Relaxed structures from a DFT study of interstitial Na at the intrinsic stacking fault on (111) in GaP (F-43m)

They can include metastable forms, forms that only their symmetry keeps from distorting, and reference structures, such as a clean host or a free molecule. Many lattices were held, and may come from another functional. Learned potentials proposed many of the starting structures, and made any amorphous part.

A periodic cell with the fault and a point defect at one site (96 Ga, 1 Na and 96 P atoms, charge +1), relaxed in r2SCAN:
193
Lattice="11.5961 -6.695 0 0 13.3901 0 0 0 25.2799" pbc="T T T"
P 5.799 -3.348 2.347
P 3.866 0 2.349
P 7.732 -0.001 2.347
P 1.932 3.347 2.35
P 5.797 3.347 2.348
P 9.664 3.349 2.347
P 3.864 6.694 2.347
P 7.73 6.695 2.349
P 1.932 10.044 2.347
P 9.664 -3.348 2.35
P 0 0.001 2.35
P 0 6.695 2.35
Ga 7.732 -4.464 3.133
Ga 1.933 -1.115 3.134
Ga 5.799 -1.116 3.132
Ga 9.664 -1.117 3.134
Ga 0 2.232 3.136
Ga 3.864 2.232 3.134
Ga 7.731 2.232 3.126
Ga 1.932 5.578 3.134
Ga 5.797 5.579 3.132
Ga 9.663 5.58 3.133
Ga 0 8.928 3.131
Ga 3.865 8.927 3.126
P 7.73 -4.464 5.503
P 1.932 -1.115 5.503
P 5.799 -1.118 5.5
P 9.663 -1.117 5.504
P -0.001 2.231 5.506
P 3.864 2.231 5.503
P 7.73 2.231 5.491
P 1.931 5.579 5.504
P 5.795 5.577 5.501
P 9.663 5.58 5.503
P -0.001 8.929 5.5
P 3.864 8.927 5.492
Ga 9.662 -5.579 6.287
Ga 7.732 -2.233 6.287
Ga 1.932 1.116 6.287
Ga 5.801 1.115 6.276
Ga 9.66 1.118 6.276
Ga -0.001 4.463 6.288
Ga 3.863 4.462 6.287
Ga 7.729 4.46 6.276
Ga 1.934 7.813 6.276
Ga 5.794 7.811 6.276
Ga -0.001 11.159 6.286
Ga 3.866 11.155 6.276
P 5.805 1.117 8.645
P 9.656 1.122 8.645
P 7.726 4.454 8.644
P 1.937 7.817 8.645
P 5.788 7.812 8.645
P 3.867 11.149 8.645
P 7.731 -2.233 8.659
P 11.595 -2.232 8.663
P 1.932 1.114 8.662
P 3.862 4.462 8.66
P 11.595 4.464 8.658
P 9.661 7.81 8.661
Ga 9.661 -3.348 9.449
Ga 3.877 -0.008 9.408
Ga 7.733 0 9.443
Ga 11.595 0.014 9.408
Ga 1.932 3.347 9.45
Ga 5.795 3.344 9.443
Ga 9.661 3.35 9.443
Ga 3.861 6.694 9.443
Ga 7.717 6.687 9.408
Ga 11.594 6.693 9.448
Ga 1.933 10.045 9.443
Ga 5.799 10.039 9.443
P 11.594 -6.692 11.841
P 9.666 -3.351 11.842
P 3.944 -0.047 11.791
P 7.744 -0.004 11.826
P 11.595 0.092 11.791
P 1.928 3.344 11.843
P 5.786 3.336 11.826
P 9.657 3.36 11.826
P 7.648 6.648 11.791
P 3.849 6.691 11.826
P 5.807 10.031 11.826
P 1.935 10.056 11.826
Ga 7.728 -2.232 12.632
Ga 11.595 -2.079 12.577
Ga 2.064 1.036 12.577
Ga 5.827 1.115 12.634
Ga 9.646 1.14 12.634
Ga 7.715 4.436 12.634
Ga 3.865 4.463 12.632
Ga 11.594 4.461 12.632
Ga 9.528 7.732 12.577
Ga 1.946 7.836 12.634
Ga 5.766 7.81 12.634
Ga 3.878 11.131 12.634
Na 11.595 -4.464 13.751
P 7.717 -2.225 15.007
P 1.99 1.082 15.025
P 5.808 1.116 15.008
P 9.657 1.125 15.008
P -0.001 4.529 15.025
P 3.877 4.47 15.008
P 7.724 4.454 15.008
P 1.937 7.82 15.008
P 5.786 7.81 15.008
P 9.604 7.777 15.025
P -0.001 11.144 15.007
P 3.87 11.149 15.008
Ga 9.63 -3.329 15.826
Ga 3.92 -0.031 15.833
Ga 7.735 0.003 15.813
Ga 5.798 3.341 15.813
Ga 1.965 3.366 15.826
Ga 9.658 3.35 15.813
Ga 3.859 6.698 15.813
Ga 7.675 6.663 15.833
Ga -0.001 6.757 15.833
Ga 1.937 10.045 15.812
Ga 5.797 10.036 15.813
Ga -0.001 13.352 15.826
P 9.662 -3.347 18.176
P 3.872 -0.004 18.184
P 7.731 0.001 18.172
P 1.933 3.348 18.176
P 5.798 3.347 18.172
P 9.662 3.347 18.172
P -0.001 6.703 18.183
P 3.864 6.696 18.172
P 7.723 6.691 18.184
P 1.933 10.042 18.171
P 5.797 10.042 18.172
P -0.001 13.389 18.176
Ga 5.805 -1.119 18.971
Ga 9.661 -1.111 18.965
Ga 0 2.232 18.963
Ga 3.87 2.231 18.965
Ga 7.73 2.232 18.965
Ga 1.935 5.584 18.966
Ga 5.791 5.576 18.97
Ga 9.66 5.575 18.965
Ga 0 8.935 18.97
Ga 3.865 8.927 18.965
Ga 7.725 8.926 18.965
Ga 1.936 12.27 18.965
P 7.731 -4.463 21.325
P 1.933 -1.115 21.325
P 5.8 -1.117 21.329
P 9.664 -1.115 21.325
P 0 2.232 21.323
P 3.866 2.232 21.325
P 7.731 2.232 21.325
P 1.932 5.58 21.326
P 5.796 5.578 21.329
P 9.663 5.58 21.325
P 0 8.929 21.329
P 3.865 8.927 21.325
Ga 9.663 -5.579 22.113
Ga 3.866 -2.232 22.114
Ga 7.733 -2.232 22.116
Ga 1.933 1.116 22.113
Ga 5.799 1.116 22.114
Ga 9.663 1.117 22.114
Ga 0 4.464 22.113
Ga 3.864 4.463 22.116
Ga 7.731 4.463 22.114
Ga 1.933 7.812 22.114
Ga 5.797 7.811 22.114
Ga 0 11.16 22.115
P 9.664 -5.579 24.476
P 3.866 -2.231 24.477
P 7.733 -2.232 24.477
P 1.933 1.116 24.476
P 5.799 1.116 24.477
P 9.664 1.116 24.477
P 0 4.463 24.476
P 3.864 4.463 24.477
P 7.731 4.464 24.477
P 1.933 7.812 24.477
P 5.798 7.811 24.477
P 0 11.161 24.477
Ga 5.799 -3.347 25.262
Ga 9.665 -3.348 25.264
Ga 0 0.002 25.264
Ga 3.866 0.001 25.263
Ga 7.732 0 25.262
Ga 1.932 3.347 25.264
Ga 5.798 3.348 25.262
Ga 9.664 3.349 25.262
Ga 0 6.695 25.264
Ga 3.865 6.695 25.262
Ga 7.731 6.696 25.263
Ga 1.932 10.044 25.262

A periodic cell with the fault and a point defect at one site (96 Ga, 1 Na and 96 P atoms, charge +1), relaxed in r2SCAN:
193
Lattice="11.5961 -6.695 0 0 13.3901 0 0 0 25.2799" pbc="T T T"
Ga 5.798 3.348 0.18
P 5.798 -3.348 2.355
P 9.664 -3.348 2.357
P 0 -0.001 2.355
P 3.863 -0.005 2.357
P 7.732 -0.004 2.358
P 1.928 3.348 2.358
P 9.668 3.348 2.358
P 0 6.694 2.355
P 3.862 6.698 2.358
P 7.734 6.698 2.357
P 1.933 10.042 2.357
P 5.798 3.347 2.475
Ga 7.731 -4.459 3.15
Ga 11.592 -4.466 3.15
Ga 5.798 -1.118 3.15
Ga 9.667 -1.118 3.15
Ga 1.931 5.58 3.15
Ga 9.665 5.58 3.15
Ga 0.004 8.924 3.15
Ga 3.866 8.93 3.15
Ga 1.929 12.271 3.15
Ga 3.834 2.213 3.174
Ga 7.762 2.213 3.175
Ga 5.798 5.615 3.174
P 7.73 -4.463 5.511
P 11.595 -4.465 5.511
P 5.797 -1.118 5.51
P 9.664 -1.117 5.511
P 3.858 2.227 5.528
P 7.737 2.227 5.529
P 1.931 5.579 5.511
P 5.798 5.586 5.528
P 9.664 5.579 5.51
P 0.001 8.925 5.511
P 3.865 8.927 5.511
P 1.931 12.273 5.511
Ga 9.662 -5.579 6.299
Ga 7.731 -2.232 6.299
Ga 1.925 1.111 6.308
Ga 5.798 1.111 6.303
Ga 9.67 1.111 6.308
Ga -0.001 4.461 6.299
Ga 3.861 4.465 6.303
Ga 7.734 4.465 6.303
Ga 1.934 7.811 6.299
Ga 5.798 7.819 6.308
Ga 0 11.156 6.299
Ga 3.864 11.158 6.299
P 7.73 -2.232 8.661
P 1.93 1.113 8.667
P 5.797 1.114 8.664
P 9.665 1.113 8.668
P -0.001 4.462 8.661
P 3.864 4.463 8.664
P 7.731 4.463 8.664
P 1.932 7.81 8.661
P 5.797 7.813 8.667
P 9.662 7.81 8.661
P -0.001 11.157 8.661
P 3.864 11.158 8.661
Ga 5.797 -3.346 9.455
Ga 9.663 -3.348 9.452
Ga 3.864 -0.002 9.454
Ga 7.73 -0.002 9.454
Ga 1.931 3.347 9.454
Ga 5.797 3.347 9.452
Ga 9.664 3.347 9.454
Ga 0.002 6.692 9.455
Ga 3.864 6.695 9.453
Ga 7.731 6.695 9.453
Ga 11.593 6.693 9.454
Ga 1.932 10.042 9.452
P 5.797 -3.348 11.83
P 9.663 -3.348 11.828
P 3.865 -0.002 11.829
P 7.729 -0.002 11.829
P 1.932 3.348 11.829
P 5.797 3.347 11.828
P 9.663 3.348 11.829
P 0 6.694 11.83
P 3.863 6.694 11.828
P 7.731 6.694 11.829
P 11.595 6.694 11.83
P 1.932 10.042 11.828
Ga 9.662 -5.58 12.62
Ga 7.73 -2.233 12.62
Ga 11.595 -2.233 12.62
Ga 1.933 1.116 12.615
Ga 5.797 1.115 12.619
Ga 9.661 1.115 12.616
Ga 3.864 4.462 12.619
Ga 7.73 4.462 12.619
Ga 1.932 7.81 12.62
Ga 5.797 7.809 12.615
Ga -0.001 11.157 12.62
Ga 3.864 11.157 12.62
P 9.664 -5.579 14.998
P 7.731 -2.233 14.998
P 11.595 -2.232 14.998
P 1.936 1.117 14.992
P 5.798 1.115 14.998
P 9.659 1.117 14.993
P 3.865 4.463 14.998
P 7.73 4.463 14.998
P 1.931 7.811 14.998
P 5.798 7.806 14.992
P 0.001 11.158 14.998
P 3.865 11.157 14.998
Ga 9.663 -3.348 15.783
Ga 0.005 0.003 15.773
Ga 3.865 -0.001 15.778
Ga 7.73 -0.001 15.778
Ga 11.591 0.003 15.773
Ga 1.932 3.348 15.778
Ga 5.798 3.347 15.781
Ga 9.664 3.348 15.778
Ga 3.865 6.695 15.778
Ga 7.731 6.695 15.778
Ga 1.932 10.042 15.783
Ga 5.798 10.036 15.773
P 0.014 0.008 18.141
P 3.865 -0.002 18.149
P 7.732 -0.002 18.149
P 11.582 0.008 18.141
P 1.931 3.347 18.149
P 9.665 3.347 18.149
P 3.865 6.697 18.149
P 7.732 6.697 18.149
P 5.798 10.027 18.141
P 9.664 -3.348 18.153
P 5.798 3.348 18.152
P 1.933 10.042 18.153
Ga 7.735 -4.464 18.937
Ga 5.798 -1.131 18.897
Ga 9.661 -1.119 18.937
Ga -0.001 2.235 18.937
Ga 3.864 2.231 18.925
Ga 7.732 2.231 18.925
Ga 1.92 5.587 18.897
Ga 5.798 5.581 18.925
Ga 9.677 5.587 18.897
Ga 0.001 8.93 18.937
Ga 3.862 8.926 18.937
Ga 1.935 12.271 18.937
P 5.798 -1.227 21.27
P 1.946 -1.114 21.309
P 9.651 -1.113 21.309
P 0.009 2.242 21.309
P 3.852 2.224 21.301
P 7.744 2.224 21.301
P 11.588 2.242 21.309
P 1.836 5.635 21.27
P 5.798 5.595 21.3
P 9.76 5.635 21.27
P 3.861 8.914 21.308
P 7.736 8.915 21.309
Ga 5.798 0.936 22.042
Ga 3.709 4.555 22.042
Ga 7.887 4.554 22.042
Ga 9.677 -5.546 22.116
Ga 7.753 -2.259 22.116
Ga 11.562 -2.236 22.116
Ga 1.924 1.111 22.113
Ga 9.673 1.111 22.113
Ga 1.92 7.844 22.116
Ga 5.799 7.822 22.113
Ga 3.844 11.131 22.116
Ga 0.035 11.154 22.116
Na 5.797 3.348 22.9
P 9.668 -5.577 24.477
P 7.732 -2.236 24.478
P 11.592 -2.23 24.477
P 1.932 1.115 24.476
P 5.798 1.097 24.487
P 9.665 1.115 24.476
P 3.849 4.473 24.487
P 7.747 4.473 24.487
P 1.929 7.813 24.477
P 5.799 7.812 24.476
P 0.005 11.16 24.478
P 3.866 11.154 24.478
Ga 5.799 -3.348 25.273
Ga 9.664 -3.348 25.276
Ga 0.001 0 25.273
Ga 3.853 -0.009 25.276
Ga 7.744 -0.009 25.276
Ga 1.918 3.341 25.276
Ga 9.678 3.342 25.276
Ga 0 6.695 25.273
Ga 3.864 6.711 25.276
Ga 7.733 6.711 25.276
Ga 1.933 10.042 25.276

A periodic cell with the fault and a point defect at one site (96 Ga, 1 Na and 96 P atoms, charge +1), relaxed in r2SCAN:
193
Lattice="11.5961 -6.695 0 0 13.3901 0 0 0 25.2799" pbc="T T T"
Ga 9.649 -3.354 -0.002
Ga 3.878 -0.009 -0.002
Ga 11.594 0.016 -0.002
Ga 5.812 3.341 -0.002
Ga 9.663 3.348 -0.002
Ga 3.867 6.711 -0.001
Ga 11.583 6.685 -0.002
Ga 1.932 3.348 0.183
P 5.798 -3.347 2.358
P 9.659 -3.346 2.359
P 3.867 -0.004 2.359
P 7.731 0.001 2.356
P 11.593 0.004 2.359
P 5.802 3.348 2.359
P 9.664 3.348 2.358
P 3.868 6.699 2.36
P 7.731 6.695 2.357
P 1.933 10.042 2.356
P -0.001 13.386 2.359
P 1.933 3.348 2.477
Ga 11.565 -4.481 3.176
Ga 5.802 -1.118 3.151
Ga 9.661 -1.114 3.151
Ga 3.897 2.214 3.176
Ga 7.735 2.23 3.151
Ga 1.933 5.615 3.176
Ga 5.8 5.581 3.151
Ga 9.66 5.577 3.151
Ga 0 8.932 3.151
Ga 3.866 8.931 3.151
Ga 7.727 8.925 3.151
Ga 1.933 12.272 3.151
P 7.73 -4.464 5.513
P 11.59 -4.467 5.53
P 1.933 -1.116 5.512
P 5.799 -1.116 5.512
P 9.663 -1.115 5.512
P 3.872 2.228 5.53
P 7.732 2.231 5.513
P 1.933 5.587 5.53
P 5.799 5.58 5.512
P 9.663 5.579 5.512
P 0 8.928 5.512
P 3.865 8.928 5.513
Ga 3.866 -2.231 6.301
Ga 7.731 -2.232 6.3
Ga 11.593 -2.23 6.305
Ga 1.933 1.112 6.305
Ga 5.806 1.111 6.31
Ga 9.664 1.117 6.3
Ga 3.869 4.466 6.305
Ga 7.732 4.463 6.3
Ga 1.933 7.82 6.31
Ga 5.798 7.811 6.301
Ga 9.656 7.807 6.309
Ga -0.001 11.159 6.3
P 3.865 -2.231 8.663
P 7.731 -2.231 8.662
P 1.933 1.116 8.665
P 5.8 1.115 8.669
P 9.663 1.116 8.662
P -0.001 4.464 8.665
P 3.865 4.464 8.665
P 7.73 4.464 8.662
P 1.933 7.814 8.669
P 5.798 7.811 8.662
P 9.661 7.81 8.669
P 0 11.159 8.662
Ga 5.798 -3.347 9.452
Ga 9.662 -3.347 9.455
Ga 0 -0.001 9.454
Ga 3.866 -0.001 9.455
Ga 7.733 -0.001 9.457
Ga 1.933 3.348 9.455
Ga 5.799 3.348 9.454
Ga 9.663 3.348 9.453
Ga -0.001 6.696 9.454
Ga 3.866 6.696 9.455
Ga 7.729 6.694 9.457
Ga 1.933 10.046 9.457
P 5.798 -3.347 11.829
P 9.663 -3.346 11.83
P 0.001 -0.001 11.829
P 3.864 0 11.83
P 7.731 0 11.832
P 11.595 0 11.83
P 1.932 3.348 11.831
P 5.798 3.349 11.83
P 9.663 3.348 11.829
P 3.866 6.695 11.83
P 7.73 6.695 11.832
P 1.932 10.043 11.832
Ga 9.664 -5.579 12.617
Ga 3.866 -2.232 12.621
Ga 7.73 -2.232 12.621
Ga 1.932 1.116 12.621
Ga 5.797 1.116 12.617
Ga 9.663 1.117 12.621
Ga -0.001 4.463 12.621
Ga 3.865 4.463 12.621
Ga 7.731 4.463 12.621
Ga 11.595 4.463 12.621
Ga 1.932 7.81 12.617
Ga 5.798 7.812 12.621
P 9.667 -5.577 14.994
P 3.865 -2.233 14.999
P 7.73 -2.231 14.999
P 1.932 1.116 15
P 5.795 1.118 14.994
P 9.662 1.117 14.999
P 0 4.463 14.999
P 3.865 4.464 15
P 7.732 4.464 14.999
P 1.932 7.807 14.994
P 5.799 7.812 14.999
P 0 11.157 14.999
Ga 5.798 -3.347 15.785
Ga 9.663 -3.347 15.78
Ga 0 -0.001 15.781
Ga 3.865 0 15.78
Ga 7.725 0.003 15.776
Ga 1.933 3.348 15.782
Ga 5.799 3.348 15.781
Ga 9.663 3.348 15.784
Ga -0.001 6.696 15.78
Ga 3.866 6.696 15.78
Ga 7.736 6.698 15.776
Ga 1.933 10.037 15.776
P 7.717 0.008 18.143
P 7.743 6.702 18.143
P 1.933 10.027 18.143
P 5.798 -3.348 18.154
P 9.661 -3.348 18.151
P 3.866 -0.002 18.151
P 11.595 0.002 18.151
P 1.932 3.347 18.153
P 5.799 3.347 18.151
P 9.663 3.347 18.154
P 3.866 6.696 18.151
P 11.595 6.693 18.151
Ga 7.729 -4.461 18.939
Ga 11.594 -4.464 18.928
Ga 5.796 -1.119 18.939
Ga 9.65 -1.109 18.899
Ga 3.866 2.231 18.928
Ga 7.732 2.235 18.94
Ga 11.592 2.231 18.94
Ga 1.932 5.58 18.927
Ga 5.81 5.586 18.9
Ga 9.665 5.576 18.94
Ga 3.869 8.926 18.939
Ga 1.933 12.259 18.9
P 7.739 -4.453 21.311
P 11.582 -4.471 21.303
P 5.785 -1.114 21.311
P 9.567 -1.061 21.272
P 3.878 2.223 21.303
P 7.722 2.242 21.311
P 11.591 2.22 21.311
P 1.932 5.594 21.303
P 5.893 5.634 21.273
P 9.676 5.58 21.311
P 3.87 8.913 21.311
P 1.933 12.163 21.273
Ga 11.439 -2.141 22.044
Ga 1.932 0.935 22.044
Ga 4.021 4.553 22.045
Ga 7.696 -2.237 22.118
Ga 5.807 1.11 22.115
Ga 9.65 1.148 22.118
Ga 11.575 4.436 22.118
Ga 7.765 4.459 22.118
Ga 1.933 7.821 22.115
Ga 5.812 7.843 22.118
Ga 9.654 7.805 22.115
Ga 3.887 11.13 22.118
Na 1.932 3.347 22.901
P 7.727 -2.229 24.48
P 11.579 -2.222 24.489
P 1.932 1.097 24.489
P 5.799 1.115 24.479
P 9.66 1.119 24.48
P 3.88 4.473 24.49
P 7.734 4.465 24.48
P 1.932 7.812 24.478
P 5.801 7.813 24.48
P 9.662 7.81 24.478
P 0 11.153 24.48
P 3.866 11.154 24.479
Ga 5.799 -3.348 25.277
Ga 7.731 0 25.275
Ga 7.731 6.695 25.275
Ga 1.934 10.042 25.275

A periodic cell with the fault and a point defect at one site (96 Ga, 1 Na and 96 P atoms, charge +1), relaxed in r2SCAN:
193
Lattice="11.5961 -6.695 0 0 13.3901 0 0 0 25.2799" pbc="T T T"
Na 1.933 1.115 1.561
P 9.641 -3.336 2.349
P 7.747 0 2.349
P 11.587 0.013 2.349
P 9.655 3.332 2.349
P 5.821 3.36 2.349
P 3.873 6.708 2.349
P 7.714 6.695 2.349
P 1.932 10.015 2.349
P 5.805 10.027 2.349
P 3.956 -0.053 2.391
P 1.933 3.451 2.39
P 11.506 6.642 2.39
Ga 11.533 -4.427 3.201
Ga 5.881 -1.165 3.184
Ga 9.669 -1.109 3.155
Ga 7.735 2.221 3.155
Ga 11.585 2.233 3.155
Ga 3.93 2.268 3.2
Ga 9.58 5.53 3.183
Ga 5.791 5.587 3.155
Ga 1.932 5.674 3.184
Ga 3.875 8.927 3.155
Ga 7.727 8.917 3.155
Ga 1.933 12.199 3.2
P 7.728 -4.462 5.516
P 11.587 -4.458 5.543
P 5.805 -1.12 5.534
P 9.661 -1.113 5.516
P 3.871 2.238 5.543
P 7.73 2.233 5.516
P 11.593 2.232 5.516
P 1.93 5.592 5.534
P 5.796 5.583 5.516
P 9.652 5.575 5.534
P 3.864 8.927 5.516
P 1.931 12.268 5.542
Ga 7.738 -2.235 6.32
Ga 11.59 -2.218 6.318
Ga 1.932 1.118 6.312
Ga 5.809 1.114 6.319
Ga 9.661 1.118 6.31
Ga 3.867 4.478 6.318
Ga 7.72 4.46 6.32
Ga 11.585 4.455 6.318
Ga 1.931 7.824 6.32
Ga 5.796 7.813 6.31
Ga 9.649 7.81 6.318
Ga 3.872 11.151 6.319
P 3.865 -2.229 8.675
P 7.732 -2.231 8.676
P 11.594 -2.226 8.675
P 1.93 1.119 8.67
P 5.798 1.118 8.675
P 9.661 1.119 8.67
P 3.862 4.469 8.675
P 7.724 4.465 8.676
P 11.591 4.465 8.675
P 1.93 7.819 8.676
P 5.795 7.814 8.669
P 9.658 7.813 8.675
Ga 11.592 -6.692 9.465
Ga 5.798 -3.346 9.467
Ga 9.663 -3.346 9.469
Ga 3.864 0.003 9.465
Ga 7.731 0.002 9.467
Ga 11.593 0.007 9.467
Ga 5.794 3.35 9.469
Ga 9.658 3.349 9.467
Ga 1.93 3.352 9.465
Ga 3.863 6.702 9.467
Ga 7.725 6.697 9.467
Ga 1.93 10.049 9.469
P 11.594 -6.692 11.837
P 5.796 -3.345 11.839
P 9.662 -3.345 11.839
P 3.863 0.003 11.837
P 7.729 0.003 11.838
P 11.594 0.004 11.838
P 9.661 3.35 11.838
P 1.93 3.351 11.837
P 5.795 3.35 11.84
P 3.864 6.699 11.838
P 7.728 6.698 11.838
P 1.93 10.047 11.84
Ga 9.661 -5.577 12.63
Ga 3.863 -2.228 12.63
Ga 7.728 -2.228 12.63
Ga 11.594 -2.228 12.63
Ga 1.93 1.119 12.631
Ga 5.795 1.118 12.63
Ga 9.661 1.119 12.633
Ga 3.862 4.467 12.63
Ga 7.729 4.467 12.63
Ga 11.593 4.467 12.63
Ga 1.931 7.814 12.63
Ga 5.796 7.814 12.632
P 9.663 -5.577 15.004
P 3.865 -2.23 15.004
P 7.728 -2.229 15.004
P 1.932 1.118 15.005
P 5.797 1.118 15.004
P 9.663 1.118 15.006
P -0.001 4.465 15.004
P 3.865 4.465 15.004
P 7.731 4.466 15.004
P 1.932 7.811 15.003
P 5.797 7.813 15.006
P -0.001 11.16 15.004
Ga 11.595 -6.694 15.789
Ga 5.797 -3.346 15.791
Ga 9.661 -3.345 15.786
Ga 3.865 0.001 15.789
Ga 7.729 0.003 15.79
Ga 9.663 3.35 15.79
Ga 1.932 3.35 15.789
Ga 5.799 3.35 15.787
Ga -0.001 6.696 15.79
Ga 3.865 6.696 15.79
Ga 7.731 6.698 15.79
Ga 1.932 10.042 15.786
P 9.659 -3.346 18.15
P 3.867 -0.002 18.155
P 7.73 0 18.156
P 1.933 3.347 18.155
P 5.804 3.349 18.151
P 9.665 3.346 18.156
P 0 6.692 18.156
P 3.866 6.692 18.156
P 7.732 6.695 18.156
P 1.933 10.035 18.15
P 5.797 10.041 18.156
P 0 13.388 18.155
Ga 7.73 -4.464 18.937
Ga 11.59 -4.461 18.925
Ga 5.799 -1.118 18.938
Ga 9.662 -1.116 18.937
Ga 3.872 2.233 18.925
Ga 7.733 2.231 18.937
Ga 1.933 5.578 18.938
Ga 5.801 5.579 18.937
Ga 9.663 5.577 18.938
Ga 0 8.923 18.937
Ga 3.866 8.923 18.937
Ga 1.934 12.265 18.925
P 11.584 -4.459 21.294
P 5.801 -1.12 21.309
P 9.661 -1.117 21.306
P 3.88 2.236 21.294
P 7.736 2.231 21.306
P 1.934 5.578 21.309
P 5.803 5.578 21.306
P 9.663 5.575 21.309
P 0.001 8.919 21.306
P 3.867 8.919 21.306
P 7.728 8.926 21.306
P 1.934 12.256 21.294
Ga 1.934 1.113 21.994
Ga 7.734 -2.235 22.095
Ga 11.594 -2.228 22.083
Ga 5.807 1.112 22.084
Ga 9.665 1.113 22.095
Ga 3.87 4.468 22.083
Ga 7.731 4.46 22.095
Ga 11.593 4.454 22.083
Ga 1.934 7.81 22.095
Ga 5.799 7.807 22.095
Ga 9.656 7.807 22.083
Ga 3.871 11.149 22.084
P 1.934 1.114 24.36
P 7.734 -2.236 24.467
P 11.578 -2.215 24.456
P 5.825 1.12 24.457
P 9.664 1.113 24.466
P 11.59 4.435 24.456
P 3.885 4.48 24.456
P 7.729 4.459 24.467
P 1.933 7.811 24.467
P 5.799 7.808 24.466
P 9.639 7.814 24.456
P 3.874 11.13 24.456
Ga 3.932 -0.041 25.209
Ga 1.934 3.422 25.208
Ga 11.531 6.654 25.208
Ga 9.663 -3.349 25.26
Ga 7.745 -0.01 25.26
Ga 5.801 3.346 25.26
Ga 9.651 3.337 25.26
Ga 0 6.708 25.26
Ga 3.866 6.708 25.26
Ga 7.718 6.685 25.26
Ga 1.934 10.038 25.26
Ga 5.812 10.032 25.26
